Relaxed structures: amorphous Fe70B21P9

A learned potential made each cell by melting and quenching, and DFT then relaxed it at 0 K.

A cell of the glass, with its volume free (21 B, 70 Fe and 9 P atoms), relaxed in r2SCAN:
100
Lattice="10.156 0 0 0 10.156 0 0 0 10.156" pbc="T T T"
Fe 3.148 8.348 0.099
Fe 6.559 1.944 0.326
P 2.912 3.623 0.352
Fe 5.064 4.271 0.674
P 9.085 6.11 0.661
B 9.965 9.938 0.909
Fe 7.789 3.991 1.09
Fe 5.103 9.774 1.296
Fe 4.567 6.732 1.424
Fe 7.086 7.938 1.416
Fe 7.95 0.039 1.563
Fe 4.142 1.811 1.563
Fe 9.64 1.994 1.625
P 1.979 7.278 1.66
Fe 1.726 0.183 1.791
B 6.352 5.363 2.007
Fe 1.718 2.962 2.092
Fe 2.783 5.224 2.108
Fe 9.736 8.048 2.094
B 7.65 2.076 2.161
Fe 0.095 4.686 2.272
B 6.208 1.072 2.373
B 9.893 0.077 2.6
Fe 5.964 3.118 2.738
B 4.832 5.117 2.748
Fe 8.168 5.943 2.69
Fe 3.413 8.566 3.028
P 2.896 1.426 3.315
Fe 5.938 7.062 3.374
B 7.954 7.896 3.369
Fe 8.47 3.488 3.486
Fe 6.459 9.424 3.5
Fe 3.807 3.601 3.631
Fe 1.291 6.693 3.701
Fe 8.35 0.836 3.809
Fe 0.607 1.621 3.818
P 1.733 4.389 4.03
B 9.459 7.168 4.084
Fe 0.408 9.08 4.219
Fe 4.995 1.111 4.252
Fe 3.884 6.224 4.305
Fe 6.117 4.735 4.433
Fe 9.925 5.143 4.845
Fe 2.481 0.099 4.997
Fe 7.782 6.442 5.042
B 5.06 3.109 5.09
Fe 4.759 8.766 5.062
Fe 8.343 8.769 5.18
Fe 6.896 2.371 5.351
B 5.643 6.468 5.43
Fe 2.379 7.881 5.369
Fe 3.116 2.39 5.553
Fe 9.372 2.533 5.551
P 8.005 4.323 5.723
B 1.084 1.35 5.875
Fe 2.222 5.61 6.003
P 8.486 0.614 6.055
B 6.517 7.798 6.132
B 4.162 0.396 6.21
Fe 0.044 7.228 6.198
Fe 1.179 3.452 6.325
Fe 4.602 4.702 6.471
B 3.142 9.214 6.729
Fe 6.288 9.986 6.659
B 8.129 7.453 6.802
Fe 0.957 9.479 6.79
Fe 4.501 7.321 6.934
Fe 5.007 2.108 6.966
Fe 6.855 5.625 7.246
Fe 2.478 1.202 7.591
Fe 0.022 1.473 7.652
Fe 9.128 3.907 7.66
Fe 8.817 9.28 7.725
Fe 7.672 1.752 7.797
B 3.151 5.817 7.797
Fe 0.97 5.412 8.023
Fe 2.339 7.706 8.003
Fe 3.031 3.776 8.167
Fe 6.723 7.846 8.233
B 0.274 7.976 8.235
B 0.969 3.235 8.291
Fe 4.488 9.688 8.309
Fe 8.931 6.464 8.426
B 5.897 1.194 8.526
Fe 6.22 3.623 8.616
Fe 4.896 5.884 8.872
B 8.034 4.691 9.155
Fe 0.986 9.68 9.327
Fe 4.28 2.057 9.353
B 8.2 2.981 9.428
Fe 6.857 9.848 9.463
Fe 9.03 0.975 9.639
Fe 1.434 1.95 9.9
Fe 2.747 5.805 9.895
P 5.37 8.03 9.914
Fe 8.926 8.458 9.942
Fe 10.134 4.001 9.999
Fe 0.754 7.042 9.987
P 3.083 0.354 10.082
Fe 6.905 6.067 10.128

A cell of the glass, with its volume free (21 B, 70 Fe and 9 P atoms), relaxed in r2SCAN:
100
Lattice="10.132 0 0 0 10.132 0 0 0 10.132" pbc="T T T"
B 4.141 3.514 0
Fe 0.515 4.6 0.156
Fe 2.874 5.08 0.155
B 9.048 0.9 0.384
Fe 3.198 0.069 0.497
Fe 7.036 1.074 0.465
Fe 3.697 7.818 0.486
Fe 5.118 5.434 0.722
Fe 8.661 6.747 0.88
Fe 0.888 9.868 0.915
Fe 2.398 2.476 0.992
P 7.367 4.934 0.987
Fe 8.537 2.963 1.115
Fe 0.965 7.05 1.079
Fe 6.222 7.533 1.074
Fe 4.827 1.875 1.228
B 6.731 9.468 1.4
Fe 8.772 9.159 1.533
B 0.487 3.129 1.684
B 3.891 3.963 1.741
Fe 3.006 6.272 2.149
Fe 9.764 1.285 2.299
B 2.671 0.784 2.372
Fe 4.866 9.917 2.379
Fe 9.643 4.931 2.512
Fe 6.164 3.531 2.615
Fe 1.913 4.352 2.566
Fe 2.684 8.741 2.616
B 0.554 8.604 2.677
Fe 7.165 0.874 2.946
Fe 6.954 6 2.95
P 4.857 7.434 2.911
B 1.353 7.057 3.185
Fe 6.977 8.472 3.186
B 1.179 0.089 3.269
Fe 3.67 2.516 3.264
P 8.531 2.998 3.313
Fe 9.34 7.15 3.399
Fe 1.31 2.287 3.631
Fe 4.441 5.045 3.606
Fe 9.245 9.695 3.904
P 5.235 1.223 4.323
Fe 2.91 0.371 4.485
B 2.7 3.938 4.473
B 6.319 4.658 4.483
Fe 3.135 7.021 4.535
Fe 1.137 5.535 4.658
Fe 5.004 8.951 4.694
Fe 8.546 4.911 4.781
Fe 1.177 8.558 4.798
Fe 9.318 1.822 4.981
Fe 7.042 2.664 5.023
B 0.852 0.65 5.14
Fe 5.821 6.692 5.081
P 7.944 8.153 5.08
Fe 7.039 0.152 5.417
Fe 4.742 3.352 5.357
Fe 2.222 2.428 5.902
Fe 9.723 7.064 5.889
P 3.417 8.62 6.186
Fe 3.231 5 6.339
Fe 9.301 9.714 6.315
Fe 4.314 0.78 6.414
Fe 6.494 4.787 6.491
B 8.184 1.42 6.683
Fe 8.616 3.394 6.847
Fe 1.876 7.115 6.83
Fe 1.708 9.933 6.849
Fe 7.401 7.393 7.031
Fe 0.579 4.785 7.078
P 8.574 5.586 7.1
B 5.395 6.315 7.13
Fe 0.282 1.724 7.235
B 3.874 2.812 7.159
Fe 6.125 2.213 7.311
B 0.371 8.429 7.28
Fe 5.489 8.492 7.375
Fe 7.248 0.041 7.923
B 5.329 0.398 8.14
B 6.968 3.807 8.198
Fe 4.799 4.351 8.223
Fe 3.858 6.705 8.399
Fe 3.557 9.374 8.364
Fe 2.21 3.386 8.452
B 10.097 3.366 8.453
Fe 9.687 6.924 8.581
P 1.675 6.001 8.74
Fe 9.634 9.892 8.741
Fe 8.31 2.088 8.795
P 1.902 0.846 8.871
Fe 4.131 1.807 8.933
Fe 6.662 6.043 8.94
Fe 1.527 8.421 9.135
Fe 8.581 4.557 9.184
B 5.404 7.691 9.337
Fe 7.64 8.418 9.436
Fe 0.376 2.097 9.927
Fe 5.442 9.624 9.923
Fe 6.259 3.331 9.969
B 9.762 8.287 10.081

A cell of the glass, with its volume free (21 B, 70 Fe and 9 P atoms), relaxed in r2SCAN:
100
Lattice="10.1299 0 0 0 10.1299 0 0 0 10.1299" pbc="T T T"
Fe 2.142 1.591 0.135
P 1.877 4.201 0.25
P 7.067 1.06 0.404
B 6.36 4.351 0.379
B 1.386 7.603 0.416
Fe 4.484 0.533 0.494
Fe 3.3 6.746 0.473
Fe 8.076 5.494 0.901
Fe 10.076 3.418 1.237
Fe 5.598 6.202 1.188
Fe 2.76 9.053 1.217
Fe 0.717 5.831 1.296
P 3.734 2.638 1.417
B 4.706 8.086 1.399
Fe 6.502 9.253 1.409
Fe 7.637 3.025 1.462
P 0.535 0.625 1.588
P 8.199 7.758 1.56
Fe 0.222 8.436 2.044
Fe 5.413 3.948 2.115
B 2.009 7.232 2.097
Fe 3.061 4.972 2.204
Fe 8.42 0.731 2.322
Fe 5.637 1.573 2.364
Fe 2.679 0.951 2.646
B 8.693 4.305 2.697
Fe 4.512 9.438 2.82
B 0.233 4.691 2.994
Fe 3.808 7.138 3.072
Fe 9.08 6.465 3.171
Fe 6.247 7.64 3.27
Fe 6.977 5.221 3.429
B 4.896 5.459 3.391
Fe 9.767 2.532 3.474
Fe 2.223 8.699 3.742
Fe 3.691 2.83 3.771
Fe 8.39 8.75 3.849
Fe 6.466 0.106 3.942
Fe 0.47 0.187 3.919
Fe 7.316 2.819 3.89
Fe 1.307 6.308 3.85
B 4.385 0.849 4.001
B 0.191 8.127 4.137
B 1.688 1.945 4.175
Fe 1.458 3.875 4.404
P 8.516 0.865 4.798
Fe 9.251 4.613 4.822
Fe 3.259 5.181 4.8
Fe 5.373 4.028 5.033
Fe 5.203 6.542 5.168
Fe 4.537 8.958 5.214
Fe 2.865 0.851 5.404
B 7.288 4.536 5.439
Fe 7.572 6.804 5.441
Fe 5.34 1.612 5.548
Fe 0.418 2.01 5.83
Fe 9.927 6.867 5.771
P 1.72 9.179 5.894
Fe 2.852 7.145 6.056
Fe 7.013 9.316 6.07
Fe 9.585 9.28 6.082
Fe 7.957 2.624 6.205
Fe 3.168 3.065 6.279
Fe 1.163 5.003 6.626
B 6.245 5.435 6.629
Fe 8.38 4.982 7.114
B 5.223 9.84 7.078
Fe 4.085 5.28 7.291
Fe 5.499 7.558 7.337
Fe 5.784 3.442 7.36
P 6.435 1.356 7.51
Fe 3.344 9.131 7.456
Fe 1.329 0.774 7.743
Fe 8.662 0.763 7.713
P 9.756 2.95 7.729
Fe 8.301 7.889 7.706
Fe 0.993 7.957 7.695
B 9.866 6.283 7.888
Fe 4.007 1.261 8.049
B 3.997 3.318 8.236
B 3.492 7.192 8.229
Fe 1.952 3.262 8.331
B 9.75 9.304 8.327
Fe 6.438 5.352 8.731
Fe 1.8 6.016 8.83
Fe 6.599 9.68 8.751
B 8.388 5.956 8.943
Fe 7.912 3.429 9.212
Fe 9.994 4.655 9.226
B 4.878 6.505 9.16
B 2.485 8.234 9.247
B 2.925 10.012 9.297
Fe 4.642 8.562 9.519
Fe 9.664 7.343 9.738
Fe 6.961 7.459 9.698
Fe 9.687 1.693 9.768
Fe 5.522 2.596 9.77
Fe 0.935 9.514 9.811
Fe 4.173 4.559 9.885
Fe 8.639 9.518 10.126

A cell of the glass, with its volume free (21 B, 70 Fe and 9 P atoms), relaxed in r2SCAN:
100
Lattice="10.1422 0 0 0 10.1422 0 0 0 10.1422" pbc="T T T"
Fe 0.278 4.406 0.2
B 0.099 6.573 0.263
Fe 2.262 5.987 0.544
Fe 8.071 4.162 0.719
Fe 1.198 8.322 0.749
Fe 7.296 1.963 1.004
Fe 9.62 2.042 1.084
Fe 8.909 9.714 1.101
P 6.324 7.943 1.244
Fe 8.479 7.186 1.298
B 5.351 2.258 1.433
P 3.546 9.576 1.403
B 3.956 5.288 1.466
Fe 6.021 5.546 1.529
Fe 5.894 0.16 1.585
Fe 1.46 0.67 1.587
Fe 1.835 3.44 1.74
Fe 3.933 7.369 1.947
B 6.555 3.539 2.092
B 9.829 3.895 2.148
Fe 0.258 5.958 2.192
Fe 4.419 3.648 2.544
B 7.796 0.813 2.595
Fe 3.714 1.347 2.62
B 1.889 7.213 2.562
Fe 8.153 5.15 2.79
Fe 10.132 8.412 2.831
Fe 2.524 5.308 3.009
Fe 7.617 8.96 2.996
B 0.457 2.444 3.058
Fe 9.728 0.544 3.213
Fe 8.379 2.788 3.246
B 4.648 5.644 3.276
Fe 2.214 9.142 3.277
Fe 6.139 1.877 3.457
B 8.825 6.939 3.486
Fe 4.852 9.185 3.518
Fe 6.343 7.015 3.587
B 1.47 1.102 3.864
Fe 6.244 4.391 3.96
Fe 2.305 2.973 4.101
Fe 0.172 4.401 4.148
B 4.284 2.39 4.364
Fe 3.47 6.983 4.353
Fe 0.866 6.966 4.539
Fe 3.244 0.428 4.906
Fe 7.979 0.621 4.866
B 1.951 5.16 4.951
P 6.538 8.961 5.022
Fe 9.967 2.19 5.138
Fe 8.238 5.557 5.098
B 5.256 6.059 5.117
Fe 3.959 4.484 5.239
Fe 8.733 8.175 5.172
Fe 0.557 9.862 5.236
B 5.519 3.028 5.408
Fe 5.569 0.902 5.605
P 2.374 8.444 5.639
B 1.712 1.55 5.7
Fe 7.551 2.899 5.812
B 6.086 4.713 5.979
Fe 4.581 8.371 6.029
Fe 3.608 2.278 6.334
Fe 1.65 3.711 6.343
Fe 6.659 7.032 6.3
Fe 0.144 5.651 6.496
Fe 2.584 6.202 6.653
P 9.491 3.574 6.944
Fe 0.576 8.162 6.966
Fe 9.157 0.268 7.136
Fe 2.178 0.016 7.246
P 8.669 7.169 7.309
Fe 6.973 9.149 7.34
Fe 7.607 4.971 7.36
P 6.899 1.313 7.453
B 3.503 4.234 7.464
Fe 4.927 5.859 7.461
Fe 0.831 1.924 7.63
Fe 5.519 3.32 7.596
Fe 4.727 0.141 7.761
B 5.324 7.981 7.969
Fe 3.216 7.977 8.29
Fe 3.273 2.291 8.586
Fe 1.792 4.268 8.639
B 3.114 5.809 8.68
Fe 1.138 6.649 8.685
Fe 8.083 2.87 8.757
B 1.331 8.811 8.799
Fe 8.885 5.709 9.143
Fe 6.987 7.319 9.143
Fe 9.387 8.266 9.189
Fe 7.71 0.316 9.333
P 6.453 4.833 9.334
Fe 0.161 0.312 9.368
Fe 5.427 1.643 9.547
Fe 2.719 0.126 9.56
Fe 4.183 4.223 9.752
Fe 5.071 9.063 9.795
P 1.379 2.224 9.876
Fe 4.705 6.614 9.854
